Relaxed surfaces of Nb2C (P-3m1)

Miller indices refer to the conventional cell with roughly a = 3.1 Å, c = 5.0 Å. A slab's termination, or an adsorbate's site, needn't be the most stable one. Unless it was free, the lattice is the bulk crystal's, which may come from another functional.

A (01-11) slab with O added as an adsorbate (C12Nb24O), relaxed in RPBE with the first 18 atoms held:
37
Lattice="-4.7273 5.7065 0 -4.7273 -5.7065 0 0 0 22.3738" pbc="T T F"
C -6.303 -0.06 6.248
C -3.152 -0.06 6.248
C -4.727 5.646 6.248
Nb -7.879 -1.535 6.283
Nb -4.727 -1.535 6.283
Nb -1.576 -1.535 6.283
Nb -7.879 1.419 6.588
Nb -4.727 1.419 6.588
Nb -1.576 1.419 6.588
Nb -6.303 -0.243 8.563
Nb -3.152 -0.243 8.563
Nb -4.727 5.464 8.563
C -7.879 1.294 8.747
C -4.727 1.294 8.747
C -1.576 1.294 8.747
Nb -4.727 -2.878 8.942
Nb -6.303 2.828 8.942
Nb -3.152 2.828 8.942
Nb -7.879 1.086 10.912
Nb -4.722 1.085 10.95
Nb -1.58 1.085 10.95
C -4.728 -3.085 11.113
C -6.301 2.622 11.113
C -3.151 2.633 11.145
Nb -6.303 -1.542 11.314
Nb -3.151 -1.544 11.304
Nb -4.727 4.164 11.314
Nb -4.735 -3.237 13.239
Nb -6.294 2.47 13.239
Nb -3.151 2.457 13.348
C -3.151 -1.833 13.556
C -6.312 -1.743 13.619
Nb -7.878 -0.264 13.568
C -4.717 3.964 13.619
Nb -4.671 -0.28 13.662
Nb -1.631 -0.281 13.663
O -3.152 0.85 14.596

A (01-11) slab with O added as an adsorbate (C12Nb24O), relaxed in RPBE with the first 18 atoms held:
37
Lattice="-4.7273 5.7065 0 -4.7273 -5.7065 0 0 0 22.3738" pbc="T T F"
C -6.303 -0.06 6.248
C -3.152 -0.06 6.248
C -4.727 5.646 6.248
Nb -7.879 -1.535 6.283
Nb -4.727 -1.535 6.283
Nb -1.576 -1.535 6.283
Nb -7.879 1.419 6.588
Nb -4.727 1.419 6.588
Nb -1.576 1.419 6.588
Nb -6.303 -0.243 8.563
Nb -3.152 -0.243 8.563
Nb -4.727 5.464 8.563
C -7.879 1.294 8.747
C -4.727 1.294 8.747
C -1.576 1.294 8.747
Nb -4.727 -2.878 8.942
Nb -6.303 2.828 8.942
Nb -3.152 2.828 8.942
Nb -7.879 1.101 10.931
Nb -4.727 1.088 10.943
Nb -1.576 1.101 10.931
C -4.727 -3.077 11.127
C -6.304 2.622 11.147
C -3.15 2.622 11.147
Nb -6.304 -1.547 11.303
Nb -3.15 -1.547 11.303
Nb -4.727 4.163 11.294
Nb -4.727 -3.207 13.276
Nb -6.25 2.513 13.34
Nb -3.205 2.513 13.34
Nb -7.855 -0.229 13.532
Nb -1.6 -0.229 13.532
C -6.3 -1.743 13.608
C -3.155 -1.743 13.608
C -4.727 4.147 13.573
Nb -4.727 -0.223 13.654
O -4.727 1.532 14.543
